Relaxed structures from a DFT study of these cases:
- (ethylcyclopentadienyl)(pyrrolyl)ruthenium adsorbed on a full inhibitor layer of acetic acid (bound by AcOH → C2H3O2* + ½ H2; 7.6 per nm²) on bare Ru(0001)
- the reaction Ru(EtCp)(NC4H4) → C11H12NRu* + H* (by C-H scission; Ru(EtCp)(NC4H4) = (ethylcyclopentadienyl)(pyrrolyl)ruthenium) at a full inhibitor layer of acetic acid (bound by AcOH → C2H3O2* + ½ H2; 7.6 per nm²) on bare Ru(0001)
- the reaction [C2H3O2]* + Ru(EtCp)(NC4H4) → EtCp* + [C2H3O2]Ru(NC4H4)* (Ru(EtCp)(NC4H4) = (ethylcyclopentadienyl)(pyrrolyl)ruthenium) at a full inhibitor layer of acetic acid (bound by AcOH → C2H3O2* + ½ H2; 7.6 per nm²) on bare Ru(0001)
- the reaction Ru(EtCp)(NC4H4) → Ru(EtCp)* + NC4H4* (Ru(EtCp)(NC4H4) = (ethylcyclopentadienyl)(pyrrolyl)ruthenium) at a full inhibitor layer of acetic acid (bound by AcOH → C2H3O2* + ½ H2; 7.6 per nm²) on bare Ru(0001)
- (ethylcyclopentadienyl)(pyrrolyl)ruthenium adsorbed on a full inhibitor layer of acetic acid (bound by AcOH → C2H3O2* + ½ H2; 7.6 per nm²), less one molecule per cell, on bare Ru(0001)
- the reaction Ru(EtCp)(NC4H4) → C11H12NRu* + H* (by C-H scission; Ru(EtCp)(NC4H4) = (ethylcyclopentadienyl)(pyrrolyl)ruthenium) at a full inhibitor layer of acetic acid (bound by AcOH → C2H3O2* + ½ H2; 7.6 per nm²), less one molecule per cell, on bare Ru(0001)
- the reaction [C2H3O2]* + Ru(EtCp)(NC4H4) → EtCp* + [C2H3O2]Ru(NC4H4)* (Ru(EtCp)(NC4H4) = (ethylcyclopentadienyl)(pyrrolyl)ruthenium) at a full inhibitor layer of acetic acid (bound by AcOH → C2H3O2* + ½ H2; 7.6 per nm²), less one molecule per cell, on bare Ru(0001)
- the reaction Ru(EtCp)(NC4H4) → Ru(EtCp)* + NC4H4* (Ru(EtCp)(NC4H4) = (ethylcyclopentadienyl)(pyrrolyl)ruthenium) at a full inhibitor layer of acetic acid (bound by AcOH → C2H3O2* + ½ H2; 7.6 per nm²), less one molecule per cell, on bare Ru(0001)

They can include metastable forms and reference structures, such as a clean host or a free molecule. Learned potentials proposed many of the starting structures, and made any amorphous part.

A molecule (C11H13NRu), relaxed in r2SCAN+rVV10:
26
C11H13NRu
Ru 0.682 -0.031 -0.459
C 1.03 -0.399 1.651
C -0.357 -0.613 1.363
C -1.501 0.122 1.986
C -2.669 0.375 1.04
C -0.431 -1.68 0.409
C 0.898 -2.109 0.106
C 1.803 -1.316 0.877
H 1.416 0.341 2.336
H -1.128 1.075 2.373
H -1.847 -0.448 2.858
H -3.471 0.906 1.554
H -3.084 -0.56 0.661
H -2.341 0.976 0.191
H -1.335 -2.085 -0.018
H 1.17 -2.895 -0.581
H 2.879 -1.396 0.872
N -0.15 1.823 -1.269
C 1.21 1.971 -1.066
C 1.957 1.066 -1.874
C 0.996 0.314 -2.607
C -0.277 0.809 -2.2
H 1.584 2.727 -0.393
H 3.03 0.979 -1.926
H 1.188 -0.462 -3.33
H -1.252 0.51 -2.555

A slab (C35H49NO24Ru101), relaxed in r2SCAN+rVV10 with the first 50 atoms held:
210
Lattice="13.485 0 0 -6.7425 11.6784 0 0 0 30" pbc="T T F"
Ru 0 1.557 6
Ru 2.697 1.557 6
Ru 5.394 1.557 6
Ru 8.091 1.557 6
Ru 10.788 1.557 6
Ru -1.349 3.893 6
Ru 1.348 3.893 6
Ru 4.045 3.893 6
Ru 6.742 3.893 6
Ru 9.439 3.893 6
Ru -2.697 6.229 6
Ru 0 6.229 6
Ru 2.697 6.229 6
Ru 5.394 6.229 6
Ru 8.091 6.229 6
Ru -4.046 8.564 6
Ru -1.349 8.564 6
Ru 1.348 8.564 6
Ru 4.045 8.564 6
Ru 6.742 8.564 6
Ru -5.394 10.9 6
Ru -2.697 10.9 6
Ru 0 10.9 6
Ru 2.697 10.9 6
Ru 5.394 10.9 6
Ru 1.348 0.779 8.126
Ru 4.045 0.779 8.126
Ru 6.742 0.779 8.126
Ru 9.439 0.779 8.126
Ru 12.136 0.779 8.126
Ru 0 3.114 8.126
Ru 2.697 3.114 8.126
Ru 5.394 3.114 8.126
Ru 8.091 3.114 8.126
Ru 10.788 3.114 8.126
Ru -1.349 5.45 8.126
Ru 1.348 5.45 8.126
Ru 4.045 5.45 8.126
Ru 6.742 5.45 8.126
Ru 9.439 5.45 8.126
Ru -2.697 7.786 8.126
Ru 0 7.786 8.126
Ru 2.697 7.786 8.126
Ru 5.394 7.786 8.126
Ru 8.091 7.786 8.126
Ru -4.046 10.121 8.126
Ru -1.349 10.121 8.126
Ru 1.348 10.121 8.126
Ru 4.045 10.121 8.126
Ru 6.742 10.121 8.126
Ru 0.004 1.562 10.247
Ru 4.05 3.888 10.249
Ru 2.688 6.224 10.244
Ru 5.388 6.223 10.248
Ru 4.044 8.569 10.243
Ru 6.747 8.566 10.249
Ru 5.4 10.907 10.25
Ru 2.701 1.553 10.255
Ru 5.4 1.555 10.259
Ru 8.089 1.556 10.255
Ru 10.793 1.561 10.26
Ru -1.348 3.893 10.257
Ru 1.351 3.896 10.254
Ru 6.746 3.894 10.261
Ru 9.442 3.887 10.266
Ru -2.705 6.229 10.251
Ru -0.003 6.231 10.252
Ru 8.091 6.22 10.252
Ru -4.043 8.559 10.251
Ru -1.349 8.567 10.257
Ru 1.35 8.566 10.252
Ru -5.403 10.895 10.259
Ru -2.695 10.898 10.26
Ru -0.005 10.898 10.26
Ru 2.696 10.904 10.256
Ru 5.393 7.782 12.234
Ru 1.352 0.75 12.285
Ru 4.073 0.791 12.295
Ru 6.775 0.751 12.301
Ru 9.484 0.796 12.303
Ru 12.142 0.779 12.289
Ru 0.037 3.114 12.293
Ru 2.679 3.118 12.29
Ru 5.394 3.089 12.298
Ru 8.097 3.121 12.299
Ru 10.823 3.141 12.31
Ru -1.37 5.447 12.283
Ru 4.038 5.444 12.273
Ru 9.399 5.44 12.308
Ru 1.336 5.482 12.294
Ru 6.684 5.471 12.307
Ru -2.693 7.795 12.294
Ru 0.024 7.775 12.288
Ru 2.735 7.802 12.282
Ru 8.085 7.785 12.275
Ru -4.065 10.143 12.298
Ru -1.367 10.095 12.308
Ru 1.338 10.134 12.294
Ru 4.046 10.105 12.278
Ru 6.726 10.074 12.305
O 1.393 0.576 14.34
O 12.013 0.759 14.332
O 8.127 3.297 14.349
O -1.451 5.343 14.337
O 4.108 5.451 14.324
O 0.187 7.647 14.346
O 7.968 7.843 14.316
O -2.63 7.951 14.344
O 4.022 9.93 14.346
O 6.956 0.571 14.36
O 4.22 0.934 14.362
O 9.768 0.853 14.367
O 5.335 2.88 14.367
O 0.26 3.103 14.356
O 2.502 3.139 14.359
O 11.012 3.349 14.401
O 9.136 5.308 14.373
O 6.341 5.604 14.421
O 1.302 5.703 14.364
O 3.021 7.931 14.363
O 6.652 9.66 14.391
O -1.484 9.886 14.377
O 1.284 10.28 14.365
O -4.173 10.351 14.382
C 10.903 0.833 14.924
C 4.838 1.871 14.934
C 1.381 3.108 14.931
C 8.552 4.334 14.927
C -1.942 4.355 14.944
C 5.198 5.482 14.947
C 0.805 6.714 14.925
C 7.279 8.7 14.926
C -2.079 8.921 14.93
C 3.568 8.916 14.933
C -4.756 11.321 14.941
C 0.792 11.29 14.938
C 10.951 0.891 16.421
C 4.997 1.77 16.426
C 1.368 3.113 16.433
C -1.887 4.433 16.444
C 8.361 4.374 16.416
C 5.087 5.351 16.443
C 0.946 6.832 16.417
C 7.17 8.501 16.409
C -2.117 8.9 16.432
C 3.725 8.858 16.428
C 0.889 11.339 16.435
C -4.785 11.376 16.439
H 7.343 4.068 16.641
H 6.401 7.746 16.579
H 4.95 0.726 16.731
H 11.853 1.419 16.727
H 5.953 2.202 16.718
H 5.122 4.289 16.678
H -0.846 4.511 16.747
H 3.875 7.829 16.747
H 1.017 7.884 16.688
H 4.557 9.481 16.746
H 2.583 0.527 16.768
H 7.523 0.682 16.79
H 10.06 1.375 16.816
H 0.509 2.552 16.798
H 2.288 2.695 16.829
H 1.291 4.147 16.77
H -2.403 5.341 16.762
H 8.552 5.374 16.801
H 4.122 5.731 16.773
H 1.831 6.297 16.754
H 8.109 8.092 16.78
H -2.948 8.28 16.766
H -1.186 8.464 16.797
H -2.205 9.912 16.825
H 1.849 10.943 16.752
H -5.807 11.559 16.773
H 4.275 11.556 16.818
H 4.2 2.323 16.926
H 11.153 3.561 16.912
H 9.033 3.657 16.887
H 0.062 6.412 16.9
H 2.81 9.218 16.899
H 6.89 9.406 16.942
H -4.416 10.453 16.875
H 0.097 10.719 16.861
H 5.905 5.843 16.964
H -4.194 8.949 18.644
H -0.04 1.122 18.777
H 8.612 6.652 18.837
N 5.983 10.782 18.751
H 6.992 7.293 19.092
H -3.451 11.435 19.349
C 13.026 0.31 19.353
C 7.782 6.69 19.544
H 5.074 8.998 19.516
C -4.275 9.371 19.633
H 7.413 5.671 19.669
C 5.435 9.99 19.743
C -3.886 10.695 20.004
Ru -6.021 10.463 20.327
C 12.667 0.3 20.731
C -4.806 8.706 20.784
C 8.221 7.284 20.875
C 5.378 10.688 20.983
H 9.04 6.682 21.287
H 12.775 1.111 21.433
C -4.178 10.861 21.391
H 7.406 7.225 21.603
C -4.749 9.64 21.868
H 4.983 10.319 21.916
H 2.74 0.072 21.976
H -5.075 9.445 22.879

A slab (C35H49NO24Ru101), relaxed in r2SCAN+rVV10 with the first 50 atoms held:
210
Lattice="13.485 0 0 -6.7425 11.6784 0 0 0 30" pbc="T T F"
Ru 0 1.557 6
Ru 2.697 1.557 6
Ru 5.394 1.557 6
Ru 8.091 1.557 6
Ru 10.788 1.557 6
Ru -1.349 3.893 6
Ru 1.348 3.893 6
Ru 4.045 3.893 6
Ru 6.742 3.893 6
Ru 9.439 3.893 6
Ru -2.697 6.229 6
Ru 0 6.229 6
Ru 2.697 6.229 6
Ru 5.394 6.229 6
Ru 8.091 6.229 6
Ru -4.046 8.564 6
Ru -1.349 8.564 6
Ru 1.348 8.564 6
Ru 4.045 8.564 6
Ru 6.742 8.564 6
Ru -5.394 10.9 6
Ru -2.697 10.9 6
Ru 0 10.9 6
Ru 2.697 10.9 6
Ru 5.394 10.9 6
Ru 1.348 0.779 8.126
Ru 4.045 0.779 8.126
Ru 6.742 0.779 8.126
Ru 9.439 0.779 8.126
Ru 12.136 0.779 8.126
Ru 0 3.114 8.126
Ru 2.697 3.114 8.126
Ru 5.394 3.114 8.126
Ru 8.091 3.114 8.126
Ru 10.788 3.114 8.126
Ru -1.349 5.45 8.126
Ru 1.348 5.45 8.126
Ru 4.045 5.45 8.126
Ru 6.742 5.45 8.126
Ru 9.439 5.45 8.126
Ru -2.697 7.786 8.126
Ru 0 7.786 8.126
Ru 2.697 7.786 8.126
Ru 5.394 7.786 8.126
Ru 8.091 7.786 8.126
Ru -4.046 10.121 8.126
Ru -1.349 10.121 8.126
Ru 1.348 10.121 8.126
Ru 4.045 10.121 8.126
Ru 6.742 10.121 8.126
Ru 0.003 1.566 10.243
Ru -2.706 6.226 10.25
Ru 2.691 6.227 10.248
Ru -4.04 8.556 10.244
Ru 6.744 8.56 10.249
Ru -5.394 10.901 10.246
Ru 5.393 10.906 10.239
Ru 2.699 1.557 10.254
Ru 5.396 1.554 10.256
Ru 8.088 1.554 10.253
Ru 10.79 1.561 10.257
Ru -1.349 3.892 10.255
Ru 1.352 3.897 10.254
Ru 4.052 3.891 10.251
Ru 6.744 3.89 10.259
Ru 9.439 3.887 10.264
Ru -0.002 6.23 10.251
Ru 5.389 6.234 10.26
Ru 8.088 6.222 10.257
Ru -1.348 8.564 10.255
Ru 1.352 8.565 10.252
Ru 4.049 8.562 10.252
Ru -2.698 10.895 10.255
Ru -0.007 10.897 10.256
Ru 2.696 10.903 10.255
Ru 6.73 10.127 12.241
Ru 1.347 0.749 12.282
Ru 6.768 0.748 12.294
Ru 4.059 0.779 12.29
Ru 9.483 0.793 12.301
Ru 12.139 0.777 12.282
Ru 0.035 3.114 12.289
Ru 2.68 3.123 12.292
Ru 5.387 3.073 12.299
Ru 8.097 3.111 12.292
Ru 10.82 3.142 12.306
Ru -1.37 5.446 12.28
Ru 4.041 5.449 12.279
Ru 6.685 5.439 12.311
Ru 9.394 5.434 12.312
Ru 1.337 5.482 12.296
Ru -2.692 7.79 12.29
Ru 0.026 7.774 12.289
Ru 2.734 7.809 12.289
Ru 5.443 7.809 12.297
Ru 8.091 7.785 12.276
Ru -4.084 10.13 12.282
Ru -1.375 10.092 12.304
Ru 1.331 10.138 12.292
Ru 4.047 10.109 12.281
O 12.007 0.743 14.335
O 8.156 3.239 14.334
O -1.45 5.337 14.333
O 4.125 5.456 14.321
O 0.169 7.639 14.346
O 8.006 7.83 14.33
O -2.632 7.933 14.337
O 4.004 9.958 14.348
O 1.33 0.52 14.352
O 6.93 0.577 14.352
O 4.168 0.886 14.359
O 9.762 0.855 14.365
O 5.301 2.823 14.368
O 0.252 3.089 14.35
O 2.493 3.123 14.368
O 11.024 3.339 14.398
O 9.13 5.268 14.39
O 6.362 5.377 14.42
O 1.299 5.702 14.365
O 2.939 7.989 14.356
O 5.777 8.014 14.388
O -1.527 9.892 14.373
O -4.305 10.254 14.359
O 1.257 10.289 14.366
C 10.894 0.824 14.925
C 4.788 1.821 14.934
C 1.368 3.079 14.933
C -1.925 4.344 14.941
C 8.573 4.269 14.929
C 5.213 5.367 14.944
C 0.794 6.71 14.926
C 6.916 7.95 14.939
C -2.109 8.916 14.926
C 3.515 8.951 14.929
C -4.86 11.227 14.937
C 0.761 11.298 14.936
C 10.932 0.872 16.422
C 4.924 1.722 16.428
C 1.349 3.038 16.435
C 8.414 4.253 16.422
C -1.844 4.415 16.439
C 5.07 5.246 16.437
C 0.93 6.825 16.418
C 6.987 8.072 16.432
C -2.164 8.905 16.426
C 3.643 8.895 16.424
C -4.9 11.226 16.437
C 0.846 11.354 16.433
H 4.636 4.27 16.647
H 4.935 0.675 16.724
H 11.859 1.341 16.748
H 7.433 3.852 16.662
H -0.804 4.564 16.72
H 1.03 7.874 16.689
H 3.706 7.859 16.748
H 6.897 9.121 16.723
H 4.521 9.449 16.748
H 2.557 0.287 16.803
H 7.427 0.69 16.785
H 10.065 1.406 16.808
H 5.837 2.216 16.751
H 2.171 2.435 16.807
H 0.403 2.632 16.787
H 1.474 4.055 16.813
H -2.412 5.283 16.776
H 8.537 5.252 16.837
H 4.36 5.993 16.788
H 1.796 6.264 16.762
H 7.945 7.686 16.776
H -3.003 8.295 16.758
H -1.239 8.465 16.804
H -2.249 9.92 16.811
H -4.633 10.251 16.833
H 1.823 11.01 16.758
H -5.896 11.505 16.778
H 4.184 11.533 16.815
H 4.079 2.213 16.912
H 11.267 3.512 16.912
H 9.158 3.585 16.855
H 0.031 6.434 16.897
H 6.167 7.54 16.907
H 2.757 9.332 16.886
H 0.086 10.693 16.856
H 6.015 5.347 16.96
N 5.965 10.633 18.649
H -4.533 8.273 18.675
H 0.116 0.897 18.825
H 7.923 6.113 19.011
H -3.49 10.693 19.206
C 13.085 0.095 19.333
H 6.406 6.957 19.309
H 4.875 8.899 19.273
C -4.544 8.764 19.635
C 5.309 9.841 19.572
C 7.145 6.291 19.756
C -3.995 10.054 19.914
H 6.667 5.333 19.965
Ru 7.344 10.1 20.263
C 12.665 0.043 20.693
C 8.35 8.245 20.831
C 5.256 10.473 20.847
C 7.722 6.902 21.026
C -4.246 10.346 21.288
H 12.813 0.801 21.445
H 8.478 6.224 21.443
H 4.792 10.087 21.741
H 6.944 6.988 21.79
C -4.954 9.238 21.849
H -3.963 11.249 21.808
H 8.195 9.153 22.872

A slab (C33H46NO22Ru101), relaxed in r2SCAN+rVV10 with the first 50 atoms held:
203
Lattice="13.485 0 0 -6.7425 11.6784 0 0 0 30" pbc="T T F"
Ru 0 1.557 6
Ru 2.697 1.557 6
Ru 5.394 1.557 6
Ru 8.091 1.557 6
Ru 10.788 1.557 6
Ru -1.349 3.893 6
Ru 1.348 3.893 6
Ru 4.045 3.893 6
Ru 6.742 3.893 6
Ru 9.439 3.893 6
Ru -2.697 6.229 6
Ru 0 6.229 6
Ru 2.697 6.229 6
Ru 5.394 6.229 6
Ru 8.091 6.229 6
Ru -4.046 8.564 6
Ru -1.349 8.564 6
Ru 1.348 8.564 6
Ru 4.045 8.564 6
Ru 6.742 8.564 6
Ru -5.394 10.9 6
Ru -2.697 10.9 6
Ru 0 10.9 6
Ru 2.697 10.9 6
Ru 5.394 10.9 6
Ru 1.348 0.779 8.126
Ru 4.045 0.779 8.126
Ru 6.742 0.779 8.126
Ru 9.439 0.779 8.126
Ru 12.136 0.779 8.126
Ru 0 3.114 8.126
Ru 2.697 3.114 8.126
Ru 5.394 3.114 8.126
Ru 8.091 3.114 8.126
Ru 10.788 3.114 8.126
Ru -1.349 5.45 8.126
Ru 1.348 5.45 8.126
Ru 4.045 5.45 8.126
Ru 6.742 5.45 8.126
Ru 9.439 5.45 8.126
Ru -2.697 7.786 8.126
Ru 0 7.786 8.126
Ru 2.697 7.786 8.126
Ru 5.394 7.786 8.126
Ru 8.091 7.786 8.126
Ru -4.046 10.121 8.126
Ru -1.349 10.121 8.126
Ru 1.348 10.121 8.126
Ru 4.045 10.121 8.126
Ru 6.742 10.121 8.126
Ru 0.003 1.564 10.244
Ru 5.388 6.225 10.248
Ru 4.047 8.565 10.244
Ru 6.746 8.561 10.243
Ru -5.393 10.897 10.243
Ru 5.396 10.906 10.24
Ru 2.705 1.555 10.254
Ru 5.4 1.553 10.261
Ru 8.09 1.553 10.257
Ru 10.789 1.561 10.26
Ru -1.349 3.892 10.258
Ru 1.351 3.898 10.255
Ru 4.053 3.891 10.253
Ru 6.746 3.895 10.259
Ru 9.44 3.891 10.267
Ru -2.706 6.228 10.254
Ru -0.003 6.231 10.254
Ru 2.69 6.226 10.251
Ru 8.089 6.227 10.257
Ru -4.046 8.558 10.251
Ru -1.352 8.566 10.26
Ru 1.352 8.567 10.255
Ru -2.7 10.894 10.262
Ru -0.004 10.896 10.264
Ru 2.699 10.902 10.26
Ru 5.429 7.801 12.246
Ru 6.73 10.088 12.247
Ru 1.352 0.744 12.274
Ru 6.772 0.747 12.304
Ru 4.064 0.784 12.304
Ru 9.485 0.788 12.31
Ru 12.141 0.775 12.282
Ru 0.035 3.111 12.295
Ru 2.678 3.122 12.288
Ru 5.393 3.083 12.302
Ru 8.096 3.12 12.293
Ru 10.818 3.14 12.31
Ru -1.372 5.446 12.283
Ru 4.048 5.45 12.286
Ru 9.392 5.449 12.318
Ru 1.337 5.482 12.302
Ru 6.69 5.487 12.313
Ru -2.71 7.791 12.301
Ru 0.024 7.775 12.29
Ru 2.741 7.807 12.291
Ru 8.065 7.795 12.272
Ru -4.099 10.115 12.302
Ru -1.38 10.094 12.311
Ru 1.342 10.133 12.302
Ru 4.076 10.092 12.29
O 1.311 0.504 14.324
O 12.019 0.736 14.334
O 2.492 3.128 14.35
O 8.13 3.282 14.329
O -1.455 5.334 14.335
O 4.152 5.476 14.344
O 0.168 7.642 14.345
O 6.929 0.555 14.361
O 9.774 0.819 14.382
O 4.172 0.928 14.375
O 5.304 2.872 14.364
O 0.254 3.078 14.364
O 11.012 3.338 14.405
O 9.114 5.306 14.404
O 6.386 5.641 14.408
O 1.295 5.704 14.375
O -2.666 7.94 14.363
O 3.004 7.951 14.373
O 4.197 9.845 14.372
O -1.541 9.888 14.376
O -4.458 10.165 14.394
O 1.285 10.277 14.378
C 10.91 0.796 14.931
C 4.748 1.897 14.94
C 1.377 3.055 14.932
C -1.921 4.336 14.944
C 8.541 4.308 14.934
C 0.775 6.706 14.933
C -2.087 8.9 14.942
C -5.082 11.131 14.923
C 0.74 11.263 14.945
C 5.248 5.554 14.955
C 3.644 8.868 14.952
C -5.522 10.99 16.346
C 10.965 0.82 16.431
C 4.789 1.905 16.442
C 1.414 2.927 16.428
C 8.348 4.291 16.421
C -1.806 4.397 16.44
C 0.864 6.822 16.427
C 3.81 8.788 16.444
C -2.05 8.881 16.443
H 7.233 10.178 16.405
C 0.729 11.301 16.445
C 5.193 5.582 16.457
H 0.746 0.228 16.684
H 2.095 2.121 16.693
H 7.495 3.658 16.656
H -0.764 4.575 16.698
H 1.165 7.838 16.68
H 4.851 8.971 16.717
H 7.932 0.553 16.779
H 4.325 1.005 16.845
H 11.904 1.267 16.751
H 10.116 1.368 16.837
H 5.829 1.963 16.764
H 0.424 2.719 16.827
H 4.269 2.79 16.81
H -2.39 5.249 16.793
H 8.2 5.299 16.8
H 4.157 5.613 16.789
H 1.577 6.107 16.832
H 5.74 6.448 16.834
H 3.495 7.818 16.816
H -2.398 7.923 16.822
H 8.689 8.265 16.763
H -1.032 9.072 16.781
H -2.694 9.675 16.826
H -0.307 11.293 16.787
H 4.194 11.473 16.802
H 11.335 3.482 16.914
H 1.803 3.852 16.859
H 9.228 3.858 16.895
H 5.673 4.689 16.85
H -0.122 6.65 16.86
H 3.2 9.563 16.912
H 1.257 10.448 16.864
H -4.695 10.716 17.001
C 8.292 7.922 17.708
N 7.056 8.352 18.157
H -3.7 6.436 18.48
C 8.845 6.952 18.593
H 1.366 0.771 18.795
H 6.183 10.851 18.83
H -3.148 11.065 18.787
H 12.393 0.813 19.254
C 6.819 7.664 19.332
C 7.892 6.779 19.636
C 6.264 11.646 19.573
C 0.978 0.389 19.742
Ru -4.891 8.853 19.651
C -3.596 10.612 19.66
H 5.895 7.805 19.873
C -4.861 10.975 20.222
H -2.068 9.098 20.287
H 1.04 1.221 20.454
H 7.963 6.113 20.482
C -3.018 9.58 20.459
H 5.85 11.27 20.512
C -5.059 10.156 21.38
C -3.925 9.299 21.528
H 7.567 10.184 22.033
H -3.78 8.565 22.306

A slab (C33H46NO22Ru101), relaxed in r2SCAN+rVV10 with the first 50 atoms held:
203
Lattice="13.485 0 0 -6.7425 11.6784 0 0 0 30" pbc="T T F"
Ru 0 1.557 6
Ru 2.697 1.557 6
Ru 5.394 1.557 6
Ru 8.091 1.557 6
Ru 10.788 1.557 6
Ru -1.349 3.893 6
Ru 1.348 3.893 6
Ru 4.045 3.893 6
Ru 6.742 3.893 6
Ru 9.439 3.893 6
Ru -2.697 6.229 6
Ru 0 6.229 6
Ru 2.697 6.229 6
Ru 5.394 6.229 6
Ru 8.091 6.229 6
Ru -4.046 8.564 6
Ru -1.349 8.564 6
Ru 1.348 8.564 6
Ru 4.045 8.564 6
Ru 6.742 8.564 6
Ru -5.394 10.9 6
Ru -2.697 10.9 6
Ru 0 10.9 6
Ru 2.697 10.9 6
Ru 5.394 10.9 6
Ru 1.348 0.779 8.126
Ru 4.045 0.779 8.126
Ru 6.742 0.779 8.126
Ru 9.439 0.779 8.126
Ru 12.136 0.779 8.126
Ru 0 3.114 8.126
Ru 2.697 3.114 8.126
Ru 5.394 3.114 8.126
Ru 8.091 3.114 8.126
Ru 10.788 3.114 8.126
Ru -1.349 5.45 8.126
Ru 1.348 5.45 8.126
Ru 4.045 5.45 8.126
Ru 6.742 5.45 8.126
Ru 9.439 5.45 8.126
Ru -2.697 7.786 8.126
Ru 0 7.786 8.126
Ru 2.697 7.786 8.126
Ru 5.394 7.786 8.126
Ru 8.091 7.786 8.126
Ru -4.046 10.121 8.126
Ru -1.349 10.121 8.126
Ru 1.348 10.121 8.126
Ru 4.045 10.121 8.126
Ru 6.742 10.121 8.126
Ru 2.688 6.225 10.248
Ru 5.388 6.224 10.249
Ru -4.05 8.557 10.243
Ru 4.049 8.568 10.245
Ru 6.742 8.559 10.24
Ru -5.397 10.899 10.248
Ru -2.694 10.9 10.245
Ru 0.008 1.56 10.255
Ru 2.703 1.556 10.253
Ru 5.398 1.552 10.259
Ru 8.089 1.554 10.257
Ru 10.79 1.562 10.261
Ru -1.349 3.891 10.259
Ru 1.35 3.899 10.257
Ru 4.052 3.891 10.251
Ru 6.748 3.895 10.257
Ru 9.441 3.891 10.269
Ru -2.704 6.229 10.255
Ru -0.004 6.232 10.255
Ru 8.092 6.225 10.254
Ru -1.351 8.565 10.257
Ru 1.35 8.566 10.253
Ru -0.002 10.897 10.263
Ru 2.7 10.903 10.26
Ru 5.4 10.903 10.251
Ru 5.415 7.789 12.244
Ru -4.056 10.107 12.241
Ru 1.359 0.73 12.292
Ru 6.77 0.749 12.305
Ru 4.058 0.781 12.303
Ru 9.48 0.792 12.306
Ru 12.133 0.782 12.289
Ru 0.035 3.11 12.3
Ru 2.677 3.121 12.287
Ru 5.392 3.084 12.296
Ru 8.095 3.124 12.297
Ru 10.817 3.142 12.312
Ru -1.373 5.445 12.283
Ru 4.044 5.45 12.282
Ru 1.332 5.487 12.304
Ru 6.69 5.486 12.306
Ru 9.391 5.453 12.317
Ru -2.721 7.798 12.3
Ru 0.016 7.78 12.29
Ru 2.737 7.806 12.287
Ru 8.083 7.791 12.263
Ru -1.384 10.099 12.306
Ru 1.343 10.134 12.299
Ru 4.066 10.097 12.289
Ru 6.769 10.1 12.288
O 11.992 0.764 14.35
O 2.495 3.132 14.347
O 8.123 3.303 14.338
O -1.465 5.343 14.338
O 4.145 5.474 14.336
O 0.133 7.651 14.344
O 1.349 0.422 14.361
O 6.922 0.555 14.363
O 9.748 0.831 14.379
O 4.172 0.937 14.372
O 5.305 2.881 14.356
O 0.257 3.064 14.375
O 11.005 3.347 14.407
O 9.11 5.325 14.401
O 1.275 5.719 14.381
O 6.376 5.684 14.399
O 2.99 7.944 14.367
O -2.762 8.003 14.38
O -1.6 9.928 14.385
O 4.133 9.868 14.362
O 7.022 10.121 14.361
O 1.263 10.27 14.375
C 10.878 0.816 14.939
C 4.748 1.907 14.935
C 1.385 3.063 14.937
C -1.931 4.345 14.947
C 8.536 4.331 14.937
C 5.237 5.579 14.948
C 0.745 6.718 14.934
C 3.602 8.883 14.944
C -5.942 11.119 14.938
C 0.718 11.254 14.944
C -2.166 8.956 14.957
C 10.907 0.844 16.44
C 4.795 1.921 16.436
C 1.43 2.98 16.436
C 8.346 4.328 16.426
C -1.819 4.404 16.444
C 5.176 5.621 16.448
C 0.823 6.84 16.43
C 3.759 8.815 16.437
C -5.908 11.103 16.433
C 0.69 11.273 16.445
C -2.154 8.954 16.461
H 2.121 2.19 16.725
H 7.464 3.738 16.666
H -0.781 4.593 16.706
H 1.116 7.858 16.682
H 4.802 8.987 16.709
H 0.701 0.434 16.812
H 7.94 0.493 16.8
H 4.319 1.032 16.848
H 11.867 1.219 16.789
H 10.091 1.459 16.818
H 5.839 1.962 16.751
H 0.444 2.781 16.847
H 4.296 2.817 16.803
H 1.813 3.923 16.831
H -2.415 5.245 16.802
H 8.252 5.341 16.807
H 4.138 5.643 16.773
H 1.536 6.131 16.845
H 5.71 6.496 16.82
H 3.435 7.851 16.818
H -2.615 8.048 16.845
H 8.432 8.36 16.825
H -1.122 9.022 16.805
H -2.689 9.829 16.839
H 6.831 10.426 16.844
H -4.922 10.756 16.753
H -0.347 11.318 16.775
H 4.037 11.506 16.815
H 11.332 3.482 16.912
H 9.203 3.848 16.897
H 5.663 4.737 16.854
H -0.166 6.663 16.854
H 3.157 9.6 16.896
H 1.166 10.386 16.857
C 8.101 7.979 17.78
N 6.824 8.247 18.241
H -3.697 6.713 18.549
C 8.789 7.102 18.667
H -4.051 11.5 18.735
H 0.197 0.632 18.917
H 5.423 10.351 19.183
C 6.694 7.547 19.426
H 11.338 0.173 19.648
C -4.309 10.967 19.637
C 7.88 6.818 19.725
Ru 8.287 8.975 19.699
C 0.005 0.219 19.909
C 5.407 11.168 19.907
H 5.766 7.57 19.977
H -2.442 9.822 20.11
C -5.574 11.044 20.307
C -3.456 10.086 20.368
H -0.043 1.076 20.592
H 8.05 6.179 20.577
H 5.184 10.744 20.889
C -4.188 9.613 21.501
C -5.488 10.205 21.464
H 7.21 10.043 22.185
H -3.821 8.931 22.253
